Relaxed surfaces of GaLiPd2 (P4/mmm)

Miller indices refer to the conventional cell with roughly a = 4.1 Å, c = 3.2 Å. A slab's termination, or an adsorbate's site, needn't be the most stable one. Unless it was free, the lattice is the bulk crystal's, which may come from another functional.

A (111) slab (7 Ga, 7 Li and 14 Pd atoms), relaxed in r2SCAN:
28
Lattice="5.2257 0 0 2.03 4.8153 0 0 0 27.2492" pbc="T T F"
Li 3.489 2.315 6.685
Ga 7.159 4.751 7.11
Pd 6.104 2.315 7.29
Pd 4.504 4.725 7.29
Pd 4.176 1.075 9.265
Pd 2.612 3.431 9.265
Ga 5.21 3.458 9.34
Li 1.561 1.036 9.357
Li 6.807 4.517 11.425
Ga 3.175 2.107 11.458
Pd 5.784 2.108 11.477
Pd 4.189 4.511 11.477
Ga 1.166 0.774 13.625
Pd 3.779 0.774 13.625
Pd 2.181 3.181 13.625
Li 4.794 3.181 13.625
Li 2.781 1.845 15.824
Pd 5.398 1.852 15.772
Pd 3.803 4.255 15.772
Ga 6.412 4.256 15.791
Li 0.77 0.511 17.893
Ga 4.377 2.905 17.909
Pd 3.381 0.473 17.984
Pd 1.749 2.932 17.984
Pd 5.083 1.637 19.959
Pd 3.483 4.048 19.959
Ga 2.428 1.611 20.14
Li 6.098 4.047 20.564

A (001) slab (10 Ga, 10 Li and 20 Pd atoms), relaxed in r2SCAN:
40
Lattice="5.7792 0 0 0 5.7792 0 0 0 30.565" pbc="T T F"
Li 2.89 0 7.081
Ga 0 0 7.437
Pd 1.468 1.49 8.794
Pd 4.311 1.49 8.794
Pd 1.468 4.289 8.794
Pd 4.311 4.289 8.794
Ga 0 0 10.339
Li 2.89 0 10.346
Li 0 2.89 10.394
Ga 2.89 2.89 10.404
Pd 1.436 1.433 12.018
Pd 4.343 1.433 12.018
Pd 1.436 4.346 12.018
Pd 4.343 4.346 12.018
Li 2.89 0 13.646
Li 0 2.89 13.646
Ga 2.89 2.89 13.636
Ga 0 0 13.657
Pd 1.445 1.445 15.282
Pd 4.334 1.445 15.282
Pd 1.445 4.334 15.282
Pd 4.334 4.334 15.282
Ga 0 0 16.929
Li 2.89 0 16.919
Li 0 2.89 16.919
Ga 2.89 2.89 16.908
Pd 1.453 1.456 18.547
Pd 4.326 1.456 18.547
Pd 1.453 4.323 18.547
Pd 4.326 4.323 18.547
Ga 0 0 20.161
Li 2.89 0 20.171
Li 0 2.89 20.219
Ga 2.89 2.89 20.226
Pd 1.422 1.399 21.771
Pd 4.358 1.399 21.771
Pd 1.422 4.38 21.771
Pd 4.358 4.38 21.771
Ga 2.89 2.89 23.128
Li 0 2.89 23.484

A (101) slab (12 Ga, 12 Li and 24 Pd atoms), relaxed in r2SCAN:
48
Lattice="5.2257 0 0 0 8.1731 0 0 0 29.562" pbc="T T F"
Ga 3.277 0 7.288
Pd 0.703 0 7.423
Li 1.663 2.333 8.07
Li 1.663 5.84 8.07
Pd 4.245 2.028 8.564
Pd 4.245 6.145 8.564
Ga 0.047 4.087 9.611
Pd 2.501 0 9.679
Pd 2.69 4.087 9.743
Ga 5.156 0 9.773
Pd 1.023 2.055 10.92
Pd 1.023 6.118 10.92
Li 3.618 2.015 10.998
Li 3.618 6.158 10.998
Ga 2.032 0 12.248
Ga 2.041 4.087 12.219
Pd 4.655 4.087 12.227
Pd 4.662 0 12.269
Li 0.445 2.047 13.483
Pd 3.049 2.042 13.521
Li 0.445 6.126 13.483
Pd 3.049 6.131 13.521
Pd 1.448 0 14.801
Ga 4.051 0 14.8
Pd 1.446 4.087 14.761
Ga 4.069 4.087 14.762
Pd 5.071 2.044 16.041
Pd 5.071 6.129 16.041
Li 2.449 2.039 16.079
Li 2.449 6.134 16.079
Ga 0.853 0 17.343
Pd 3.465 0 17.335
Ga 0.862 4.087 17.314
Pd 3.458 4.087 17.293
Pd 1.871 2.032 18.642
Li 4.502 2.071 18.564
Pd 1.871 6.141 18.642
Li 4.502 6.102 18.564
Pd 0.204 0 19.819
Ga 2.964 4.087 19.789
Pd 0.393 4.087 19.883
Ga 2.847 0 19.951
Pd 3.875 2.058 20.998
Pd 3.875 6.115 20.998
Li 1.231 1.753 21.492
Li 1.231 6.42 21.492
Pd 2.191 4.087 22.139
Ga 4.842 4.087 22.274

A (112) slab (16 Ga, 16 Li and 32 Pd atoms), relaxed in r2SCAN:
64
Lattice="5.7792 0 0 0 13.2676 0 0 0 25.6297" pbc="T T F"
Li 2.89 0.228 6.993
Ga 0 0.448 7.36
Li 0 4.455 8.009
Pd 1.497 2.261 8.112
Pd 4.282 2.261 8.112
Pd 1.468 8.704 8.071
Pd 4.312 8.704 8.071
Li 0 10.822 8.199
Ga 2.89 4.305 8.529
Ga 2.89 10.699 8.498
Pd 1.481 12.77 9.179
Pd 4.298 12.77 9.179
Pd 1.45 6.225 9.334
Pd 4.329 6.225 9.334
Ga 0 1.591 10.04
Ga 0 8.248 10.012
Li 2.89 1.565 10.081
Li 2.89 8.258 10.08
Pd 1.416 3.685 10.666
Pd 4.363 3.685 10.666
Pd 1.43 10.333 10.669
Pd 4.349 10.333 10.669
Li 0 12.379 11.325
Ga 2.89 5.728 11.378
Li 0 5.75 11.374
Ga 2.89 12.364 11.378
Pd 1.431 1.141 12.146
Pd 4.348 1.141 12.146
Pd 1.443 7.801 12.165
Pd 4.336 7.801 12.165
Ga 0 3.192 12.825
Li 2.89 3.183 12.799
Ga 0 9.838 12.805
Li 2.89 9.848 12.831
Pd 1.443 5.229 13.465
Pd 4.336 5.229 13.465
Pd 1.431 11.889 13.484
Pd 4.348 11.889 13.484
Li 0 0.651 14.305
Ga 2.89 0.666 14.252
Li 0 7.28 14.256
Ga 2.89 7.303 14.251
Pd 1.43 2.697 14.961
Pd 4.349 2.697 14.961
Pd 1.416 9.345 14.964
Pd 4.363 9.345 14.964
Li 2.89 11.466 15.549
Ga 0 4.782 15.618
Li 2.89 4.772 15.55
Ga 0 11.439 15.59
Pd 1.45 6.805 16.296
Pd 4.329 6.805 16.296
Pd 1.481 0.26 16.45
Pd 4.298 0.26 16.45
Ga 2.89 2.331 17.132
Ga 2.89 8.725 17.101
Li 0 2.208 17.43
Pd 1.497 10.769 17.517
Pd 4.282 10.769 17.517
Pd 1.468 4.326 17.559
Pd 4.312 4.326 17.559
Li 0 8.576 17.621
Ga 0 12.582 18.269
Li 2.89 12.802 18.637
